Relaxed structures: Mg2LaAs2

Films of Mg2LaAs2 were cut with (11-20) or (10-11) faces. Each has the bulk's composition, and bare surfaces. Indices refer to the conventional cell of the ordered crystal (P-3m1). The in-plane lattice was held at the bulk's, and all atoms relaxed.

The (11-20) surface of Mg2LaAs2 (P-3m1), 10.9 Å film, relaxed in r2SCAN:
25
Lattice="7.2728 0 0 0 7.577 0 0 0 21.7101" pbc="T T F"
As 5.381 1.351 6.422
As 1.892 6.226 6.422
Mg 2.728 1.146 6.571
La 0 3.789 6.645
Mg 4.545 6.431 6.571
La 0 0 8.623
As 1.873 2.538 8.643
Mg 4.612 2.497 8.646
As 5.4 5.039 8.643
Mg 2.661 5.08 8.646
As 5.376 1.245 10.855
Mg 2.644 1.283 10.855
La 0 3.789 10.855
As 1.897 6.332 10.855
Mg 4.628 6.294 10.855
La 0 0 13.088
As 1.873 2.538 13.067
Mg 4.612 2.497 13.064
As 5.4 5.039 13.067
Mg 2.661 5.08 13.064
Mg 2.728 1.146 15.139
La 0 3.789 15.065
Mg 4.545 6.431 15.139
As 5.381 1.351 15.288
As 1.892 6.226 15.288

The (11-20) surface of Mg2LaAs2 (P-3m1), 10.9 Å film, relaxed in PBEsol:
25
Lattice="7.1647 0 0 0 7.547 0 0 0 21.7101" pbc="T T F"
As 5.335 1.357 6.42
As 1.83 6.19 6.42
Mg 2.671 1.14 6.581
Mg 4.494 6.407 6.581
La 0 3.774 6.678
La 0 0 8.643
As 1.818 2.525 8.656
Mg 4.556 2.484 8.654
As 5.346 5.022 8.656
Mg 2.608 5.063 8.654
As 5.335 1.24 10.855
Mg 2.6 1.277 10.855
La 0 3.774 10.855
As 1.83 6.307 10.855
Mg 4.564 6.27 10.855
La 0 0 13.067
As 1.818 2.525 13.054
Mg 4.556 2.484 13.056
As 5.346 5.022 13.054
Mg 2.608 5.063 13.056
La 0 3.774 15.032
Mg 2.671 1.14 15.129
Mg 4.494 6.407 15.129
As 5.335 1.357 15.29
As 1.83 6.19 15.29

The (10-11) surface of Mg2LaAs2 (P-3m1), 10.0 Å film, relaxed in r2SCAN:
15
Lattice="4.3746 0 0 -2.1873 8.2003 0 0 0 22.4184" pbc="T T F"
As 0 7.159 6.607
Mg 0 4.701 7.577
La 2.187 1.615 7.793
Mg 2.187 6.97 7.894
As 2.187 4.513 9.24
As 0 0.723 9.859
Mg 2.187 6.481 11.018
La 0 3.554 11.209
Mg 2.187 0.628 11.401
As 0 6.385 12.56
As 2.187 2.596 13.178
Mg 2.187 0.138 14.525
La 2.187 5.493 14.626
Mg 0 2.407 14.841
As 2.187 8.15 15.811

The (10-11) surface of Mg2LaAs2 (P-3m1), 10.0 Å film, relaxed in PBEsol:
15
Lattice="4.3573 0 0 -2.1786 8.0977 0 0 0 22.4184" pbc="T T F"
As 0 7.079 6.592
Mg 0 4.645 7.612
La 2.179 1.58 7.886
Mg 2.179 6.884 7.903
As 2.179 4.411 9.234
As 0 0.722 9.857
Mg 2.179 6.371 11.01
La 0 3.51 11.209
Mg 2.179 0.649 11.409
As 0 6.297 12.561
As 2.179 2.608 13.184
Mg 2.179 0.135 14.515
La 2.179 5.439 14.532
Mg 0 2.374 14.806
As 2.179 8.038 15.826
